Relaxed structures: Fm-3m TiC(100) on Pm-3m LaPb3(100)

5 cells of TiC(100) on 2 of LaPb3(100), with [031] along [011]; the film is strained by +1.8% and +1.8% in the plane and −0.6% along its normal. The learned potential PET-MAD placed the film on the substrate, for up to three pairs of terminations. DFT then relaxed up to 6 Å on each side of the interface, with the rest of the substrate held and the rest of the film rigid, and the same atoms of each slab alone.

The interface (30 C, 6 La, 18 Pb and 30 Ti atoms), relaxed in r2SCAN+rVV10:
84
Lattice="4.921 4.921 0 -4.921 4.921 0 0 0 40.32" pbc="T T F"
Pb 0.003 2.462 7.258
Pb -2.469 4.913 7.251
Pb 2.452 4.913 7.251
Pb 0.003 7.383 7.258
Pb -2.462 7.376 9.517
Pb 2.459 7.376 9.517
La -0.007 4.917 10.017
La 4.914 4.917 10.017
Pb 0 2.461 12.35
Pb -2.461 4.921 12.35
Pb 2.461 4.921 12.35
Pb 0 7.381 12.35
La 0 0 14.81
Pb -2.46 2.461 14.81
Pb 2.461 2.461 14.81
La 0 4.921 14.81
Pb -0.001 2.46 17.2
Pb -2.46 4.919 17.338
Pb 2.462 4.919 17.278
Pb -0.001 7.373 17.417
La 0.019 0.38 19.7
La -0.014 4.527 19.707
Pb 2.105 7.255 19.882
Pb -2.099 7.5 19.887
C -0.46 0.929 22.256
C 0.475 3.934 22.257
C -2.452 4.892 22.294
C 1.475 6.858 22.328
C -1.461 7.846 22.333
Ti 1.47 1.926 22.444
Ti -1.453 2.936 22.443
Ti 2.468 4.892 22.412
Ti -0.506 5.9 22.498
Ti 0.521 8.804 22.493
Ti -0.483 0.957 24.529
C 1.476 1.943 24.484
C -1.46 2.918 24.484
Ti 0.5 3.905 24.529
Ti -2.453 4.891 24.549
C 2.469 4.892 24.465
C -0.489 5.881 24.499
Ti 1.5 6.855 24.54
Ti -1.484 7.85 24.539
C 0.505 8.823 24.497
C -0.485 0.954 26.633
C 0.501 3.908 26.633
C -2.453 4.891 26.63
C 1.486 6.857 26.634
C -1.47 7.847 26.635
Ti 1.48 1.941 26.666
Ti -1.464 2.92 26.666
Ti 2.469 4.891 26.662
Ti -0.481 5.875 26.668
Ti 0.497 8.829 26.668
Ti -0.485 0.956 28.792
C 1.484 1.937 28.798
C -1.468 2.922 28.798
Ti 0.5 3.909 28.792
Ti -2.453 4.893 28.792
C 2.469 4.89 28.798
C -0.484 5.874 28.798
Ti 1.484 6.861 28.792
Ti -1.469 7.846 28.792
C 0.5 8.827 28.798
C -0.486 0.954 30.937
Ti 1.484 1.94 30.923
Ti -1.468 2.925 30.923
C 0.498 3.906 30.937
C -2.455 4.891 30.937
Ti 2.468 4.893 30.923
Ti -0.484 5.877 30.923
C 1.482 6.859 30.937
C -1.47 7.843 30.937
Ti 0.5 8.83 30.923
Ti -0.485 0.955 32.995
Ti 0.499 3.908 32.995
Ti -2.453 4.892 32.995
Ti 1.483 6.861 32.995
Ti -1.469 7.845 32.995
C 1.483 1.938 33.088
C -1.469 2.923 33.088
C 2.467 4.891 33.088
C -0.485 5.875 33.088
C 0.499 8.828 33.088

The strained slab of Fm-3m TiC(100) alone (30 C and 30 Ti atoms), relaxed in r2SCAN+rVV10:
60
Lattice="4.921 4.921 0 -4.921 4.921 0 0 0 24" pbc="T T F"
C -0.484 0.952 6.636
C 0.5 3.905 6.636
C -2.453 4.889 6.636
C 1.484 6.857 6.636
C -1.469 7.841 6.636
Ti 1.484 1.937 6.721
Ti -1.469 2.921 6.721
Ti 2.468 4.889 6.721
Ti -0.484 5.873 6.721
Ti 0.5 8.826 6.721
Ti -0.484 0.953 8.794
C 1.484 1.936 8.777
C -1.468 2.921 8.777
Ti 0.5 3.905 8.794
Ti -2.453 4.889 8.794
C 2.468 4.889 8.777
C -0.484 5.873 8.777
Ti 1.484 6.858 8.794
Ti -1.468 7.842 8.794
C 0.5 8.826 8.777
C -0.484 0.952 10.919
Ti 1.485 1.937 10.931
Ti -1.468 2.921 10.931
C 0.5 3.905 10.919
C -2.452 4.889 10.919
Ti 2.469 4.889 10.931
Ti -0.484 5.873 10.931
C 1.484 6.857 10.919
C -1.468 7.841 10.919
Ti 0.5 8.826 10.931
Ti -0.484 0.953 13.072
C 1.485 1.935 13.078
C -1.467 2.919 13.078
Ti 0.5 3.906 13.072
Ti -2.452 4.89 13.072
C 2.47 4.887 13.078
C -0.483 5.871 13.078
Ti 1.485 6.858 13.072
Ti -1.468 7.843 13.072
C 0.501 8.824 13.078
C -0.485 0.951 15.216
Ti 1.485 1.937 15.203
Ti -1.468 2.922 15.203
C 0.499 3.904 15.216
C -2.454 4.888 15.216
Ti 2.469 4.89 15.203
Ti -0.483 5.874 15.203
C 1.483 6.856 15.216
C -1.47 7.84 15.216
Ti 0.501 8.827 15.203
Ti -0.484 0.953 17.275
Ti 0.5 3.905 17.275
Ti -2.453 4.889 17.275
Ti 1.484 6.858 17.275
Ti -1.468 7.842 17.275
C 1.484 1.936 17.368
C -1.468 2.92 17.368
C 2.468 4.888 17.368
C -0.484 5.872 17.368
C 0.5 8.825 17.368

The interface (30 C, 6 La, 18 Pb and 30 Ti atoms), relaxed in r2SCAN+rVV10:
84
Lattice="4.921 4.921 0 -4.921 4.921 0 0 0 40.32" pbc="T T F"
Pb 2.449 2.46 7.327
Pb 2.449 7.381 7.327
La -0.01 4.924 7.558
La 4.911 4.924 7.558
Pb -0.001 2.463 9.819
Pb -2.462 4.929 9.82
Pb 2.459 4.929 9.82
Pb -0.001 7.384 9.819
La 0 0 12.257
Pb -2.46 2.461 12.257
Pb 2.461 2.461 12.257
La 0 4.921 12.257
Pb 0 2.461 14.717
Pb -2.461 4.921 14.717
Pb 2.461 4.921 14.717
Pb 0 7.381 14.717
La -0.001 0.003 17.007
La -0.003 4.921 17.006
Pb 2.459 2.466 17.111
Pb 2.456 7.381 17.197
Pb 0.091 1.811 19.85
Pb -1.811 5.033 19.849
Pb 1.785 4.835 19.852
Pb -0.115 8.057 19.852
C 0.466 1.501 22.215
C 1.47 4.456 22.215
C -1.5 5.418 22.214
C -0.495 8.373 22.215
C -2.475 2.477 22.254
Ti 2.446 2.476 22.328
Ti -0.527 3.457 22.363
Ti -3.456 4.425 22.363
Ti 3.426 5.449 22.363
Ti 0.498 6.417 22.363
Ti 0.479 1.493 24.442
C 2.446 2.476 24.367
C -0.504 3.464 24.391
C -3.463 4.448 24.391
Ti 1.462 4.443 24.442
Ti -1.492 5.431 24.442
C 3.433 5.426 24.391
C 0.474 6.41 24.391
Ti -0.509 8.381 24.442
Ti -2.475 2.477 24.454
C 0.478 1.495 26.538
C -2.475 2.477 26.542
C 1.464 4.445 26.538
C -1.494 5.43 26.538
C -0.508 8.38 26.538
Ti 2.446 2.477 26.57
Ti -0.505 3.46 26.572
Ti -3.459 4.447 26.573
Ti 3.429 5.428 26.573
Ti 0.476 6.414 26.573
Ti 0.477 1.494 28.697
Ti -2.476 2.478 28.697
C 2.446 2.475 28.704
C -0.506 3.459 28.704
C -3.459 4.444 28.704
Ti 1.461 4.447 28.697
Ti -1.492 5.431 28.697
C 3.43 5.428 28.704
C 0.478 6.412 28.704
Ti -0.507 8.383 28.697
C 0.475 1.492 30.842
Ti 2.446 2.478 30.829
Ti -0.507 3.462 30.829
Ti -3.46 4.446 30.829
C 1.46 4.444 30.842
C -1.493 5.428 30.842
Ti 3.43 5.431 30.829
Ti 0.477 6.415 30.829
C 2.444 7.397 30.842
C -0.509 8.381 30.842
Ti 0.476 1.493 32.9
Ti -2.476 2.477 32.9
Ti 1.461 4.446 32.9
Ti -1.492 5.43 32.9
Ti -0.508 8.383 32.9
C 2.445 2.476 32.994
C -0.508 3.46 32.994
C -3.46 4.444 32.994
C 3.429 5.429 32.994
C 0.476 6.413 32.994
